Relaxed crystal structures

KAlTe2 (C2/c), relaxed in HSE06:
{"group": "C2/c", "cell": {"a": 11.896, "b": 11.898, "c": 16.673, "beta": 100.32}, "sites": [["K", "8f", 0.464, 0.1874, 0.11], ["K", "8f", 0.2163, 0.0617, 0.6167], ["Al", "8f", 0.3985, 0.1892, 0.8379], ["Al", "8f", 0.1453, 0.064, 0.338], ["Te", "4e", 0, 0.9294, 0.25], ["Te", "4e", 0, 0.4454, 0.25], ["Te", "8f", 0.2047, 0.4371, 0.0674], ["Te", "8f", 0.2582, 0.1877, 0.2504], ["Te", "8f", 0.4538, 0.313, 0.5643]]}

CaMg3Te4 (Pmn21), relaxed in HSE06:
{"group": "Pmn2_1", "cell": {"a": 9.431, "b": 8.164, "c": 7.53}, "sites": [["Ca", "2a", 0, 0.8357, 0], ["Mg", "2a", 0, 0.1765, 0.5074], ["Mg", "4b", 0.2524, 0.3355, 0.0051], ["Te", "2a", 0, 0.842, 0.4117], ["Te", "2a", 0, 0.1936, 0.8785], ["Te", "4b", 0.2345, 0.3444, 0.3757]]}

NaAlTe2 (Pna21), relaxed in HSE06:
{"group": "Pna2_1", "cell": {"a": 7.533, "b": 10.069, "c": 7.307}, "sites": [["Na", "4a", 0.0768, 0.6155, 0.995], ["Al", "4a", 0.0626, 0.1261, 0.0169], ["Te", "4a", 0.0317, 0.1007, 0.3728], ["Te", "4a", 0.104, 0.6573, 0.418]]}

LiMg2AlTe4 (Pc), relaxed in HSE06:
{"group": "Pn", "cell": {"a": 7.327, "b": 7.794, "c": 8.916, "beta": 89.85}, "sites": [["Al", "2a", 0, 0.8311, 0.125], ["Li", "2a", 0.0022, 0.3318, 0.3723], ["Mg", "2a", -0.0024, 0.8448, 0.6257], ["Mg", "2a", 0.0003, 0.3275, 0.8773], ["Te", "2a", 0.3582, 0.823, 0.1206], ["Te", "2a", 0.8788, 0.6696, 0.8861], ["Te", "2a", 0.8833, 0.6695, 0.3654], ["Te", "2a", 0.8811, 0.1477, 0.1293]]}

NaLiAl2Te4 (Pc), relaxed in HSE06:
{"group": "Pn", "cell": {"a": 7.275, "b": 7.537, "c": 9.469, "beta": 90.23}, "sites": [["Li", "2a", 0.992, 0.8372, 0.6185], ["Na", "2a", 0.9865, 0.3341, 0.8813], ["Al", "2a", -0.0027, 0.8225, 0.126], ["Al", "2a", -0.0023, 0.314, 0.3739], ["Te", "2a", 0.3574, 0.8209, 0.103], ["Te", "2a", 0.3571, 0.2808, 0.3842], ["Te", "2a", 0.3729, 0.8523, 0.6517], ["Te", "2a", 0.408, 0.3478, 0.8593]]}

BaMg3Te4 (I-42m), relaxed in r2SCAN:
{"group": "I-42m", "cell": {"a": 7.623, "c": 9.496}, "sites": [["Ba", "2a", 0, 0, 0], ["Mg", "2b", 0, 0, 0.5], ["Mg", "4d", 0, 0.5, 0.25], ["Te", "8i", 0.2886, 0.2886, 0.1634]]}
